Relaxed point defects in MgBe3Te4 (Pmn21)

Each is one defect in a periodic cell, named by the atoms that it adds and removes. Nearby atoms may have rearranged, and its site needn't be the most stable one. Unless it was free, the lattice is the bulk crystal's, which may come from another functional.

Cu in place of one Be atom (Be35CuMg12Te48, charge -1), relaxed in r2SCAN:
96
Lattice="8.2821 7.1539 -6.8033 -8.2821 7.1539 -6.8033 0 14.3079 6.8033" pbc="T T T"
Te 0 13.172 -10.87
Be -2.054 11.889 -10.224
Be 2.064 11.894 -10.232
Be -0.033 15.582 -10.229
Te 0.002 8.595 -7.764
Te -2.216 11.826 -7.76
Te 2.233 11.846 -7.763
Te -0.09 15.73 -7.81
Te -2.224 18.982 -7.763
Te 2.249 19.055 -7.815
Te -0.009 22.897 -7.756
Te -4.144 8.274 -7.456
Te 4.138 8.273 -7.461
Te -4.166 15.431 -7.457
Te 4.244 15.367 -7.45
Be -2.095 16.696 -6.853
Be 6.207 9.548 -6.841
Be -6.202 9.564 -6.806
Be -2.083 9.564 -6.831
Be 2.085 9.582 -6.836
Be -4.132 13.027 -6.837
Be 4.186 13.019 -6.84
Mg 0.004 13.193 -6.825
Cu 2.099 16.687 -6.829
Mg 0.033 20.279 -6.835
Mg 0.003 27.439 -6.828
Te -4.139 5.721 -4.369
Te -1.916 9.623 -4.367
Te 1.914 9.631 -4.366
Te 6.354 9.629 -4.384
Te -4.131 12.877 -4.377
Te 4.145 12.871 -4.363
Te -6.366 16.775 -4.359
Te -1.911 16.772 -4.367
Te 6.361 16.777 -4.362
Te -4.143 20.021 -4.361
Te 4.129 20.011 -4.373
Te -1.917 23.931 -4.359
Te 1.918 23.93 -4.36
Te 4.147 5.723 -4.348
Te -6.375 9.636 -4.345
Te 1.889 16.786 -4.274
Te -0.001 20.33 -4.056
Te -0.003 6.027 -4.045
Te 0.003 13.185 -4.046
Be -2.067 4.738 -3.423
Be 2.062 4.742 -3.42
Mg -4.146 8.318 -3.378
Mg 4.145 8.324 -3.413
Be 0.001 8.439 -3.427
Be -6.222 11.932 -3.428
Be -2.055 11.894 -3.432
Be 2.063 11.902 -3.431
Be 6.216 11.894 -3.43
Mg -4.13 15.463 -3.416
Mg 4.113 15.477 -3.428
Be 0.009 15.596 -3.392
Be -6.224 19.042 -3.431
Be -2.058 19.037 -3.436
Be 2.052 19.023 -3.4
Be 6.209 19.044 -3.437
Mg -4.14 22.613 -3.419
Mg 4.139 22.594 -3.427
Be -0.001 22.73 -3.431
Te 0.01 1.417 -0.959
Te -2.204 4.641 -0.965
Te 2.224 4.673 -0.952
Te 0.027 8.597 -0.964
Te -2.232 11.817 -0.965
Te 2.23 11.838 -0.957
Te -6.049 18.977 -0.964
Te -2.217 18.994 -0.961
Te 6.045 18.99 -0.963
Te -0.012 15.741 -0.925
Te 2.223 18.992 -0.929
Te 4.148 15.432 -0.649
Te -4.12 15.455 -0.648
Be -4.152 13.038 -0.054
Mg -0.008 6.003 -0.028
Be -2.068 9.533 -0.038
Be 2.085 9.566 -0.028
Be 4.153 13.029 -0.031
Mg -0.016 13.136 -0.023
Be -6.199 16.71 -0.03
Be -2.08 16.731 -0.013
Be 2.083 16.715 -0.024
Be 6.2 16.722 -0.027
Be -4.138 20.178 -0.03
Be 4.137 20.184 -0.014
Mg 0.001 20.313 -0.009
Te 1.92 16.782 2.45
Te -1.919 16.78 2.454
Te -0.017 6.04 2.729
Te -0.002 13.179 2.748
Be -0.01 8.437 3.379
Be 0.003 15.585 3.376

Cu in place of one Be atom (Be35CuMg12Te48, atomic moments summing to 0.7 μB), relaxed in r2SCAN:
96
Lattice="8.2821 7.1539 -6.8033 -8.2821 7.1539 -6.8033 0 14.3079 6.8033" pbc="T T T"
Te -0.003 13.188 -10.872
Be -0.04 15.607 -10.264
Be -2.059 11.901 -10.236
Be 2.062 11.91 -10.235
Te -0.001 8.596 -7.771
Te -2.212 11.851 -7.772
Te 2.228 11.859 -7.768
Te -0.104 15.767 -7.831
Te -2.235 18.984 -7.777
Te 2.224 19.031 -7.844
Te -0.004 22.886 -7.762
Te -4.139 8.284 -7.466
Te 4.135 8.282 -7.472
Te -4.173 15.435 -7.466
Te 4.255 15.416 -7.484
Be 6.192 9.565 -6.853
Be -6.204 9.565 -6.833
Be -2.077 9.577 -6.842
Be 2.078 9.582 -6.841
Be -4.14 13.031 -6.848
Be 4.164 13.027 -6.832
Mg 0.009 13.194 -6.82
Be -2.131 16.707 -6.845
Cu 2.079 16.664 -6.829
Mg 0.001 20.272 -6.824
Mg -0.003 27.459 -6.832
Te -4.145 5.727 -4.377
Te 4.144 5.727 -4.361
Te -6.378 9.638 -4.368
Te -1.91 9.637 -4.38
Te 1.91 9.644 -4.376
Te 6.343 9.642 -4.4
Te -4.134 12.881 -4.387
Te 4.137 12.887 -4.369
Te -6.371 16.792 -4.368
Te -1.919 16.781 -4.371
Te 6.372 16.784 -4.369
Te -4.145 20.029 -4.365
Te 4.129 20.007 -4.378
Te -1.913 23.939 -4.363
Te 1.915 23.946 -4.366
Te 1.899 16.768 -4.27
Te -0.003 6.034 -4.056
Te -0.002 13.198 -4.055
Te 0 20.332 -4.059
Be -6.225 11.926 -3.476
Be 2.06 4.749 -3.433
Be -2.069 4.753 -3.438
Mg -4.138 8.328 -3.423
Mg 4.135 8.325 -3.427
Be 0.002 8.446 -3.439
Be -2.056 11.902 -3.443
Be 2.058 11.912 -3.436
Be 6.21 11.902 -3.445
Mg -4.143 15.472 -3.431
Mg 4.138 15.482 -3.411
Be -0.008 15.602 -3.391
Be -2.066 19.046 -3.439
Be 2.055 19.04 -3.403
Be 6.217 19.049 -3.437
Be -6.225 19.055 -3.433
Mg -4.144 22.624 -3.43
Mg 4.133 22.603 -3.434
Be 0.002 22.743 -3.435
Te -0.004 1.439 -0.969
Te -2.217 4.675 -0.978
Te 2.225 4.676 -0.964
Te 0.032 8.598 -0.972
Te -2.214 11.824 -0.973
Te 2.227 11.847 -0.965
Te -6.058 18.986 -0.965
Te -2.232 18.979 -0.968
Te 6.054 18.99 -0.967
Te -0.019 15.748 -0.932
Te 2.221 18.999 -0.941
Te -4.15 15.427 -0.66
Te 4.147 15.438 -0.644
Mg -0.001 6.005 -0.037
Be -2.032 9.553 -0.037
Be 2.082 9.578 -0.035
Be -4.137 13.001 -0.045
Be 4.143 13.036 -0.031
Mg -0.003 13.15 -0.015
Be -6.209 16.715 -0.03
Be -2.087 16.716 -0.013
Be 2.078 16.723 -0.026
Be 6.2 16.721 -0.025
Be -4.139 20.183 -0.037
Be 4.14 20.185 -0.023
Mg -0.01 20.309 -0.017
Te -1.926 16.786 2.45
Te 1.911 16.79 2.442
Te -0.018 6.042 2.724
Te -0.005 13.186 2.75
Be 0 8.444 3.372
Be -0.002 15.594 3.368
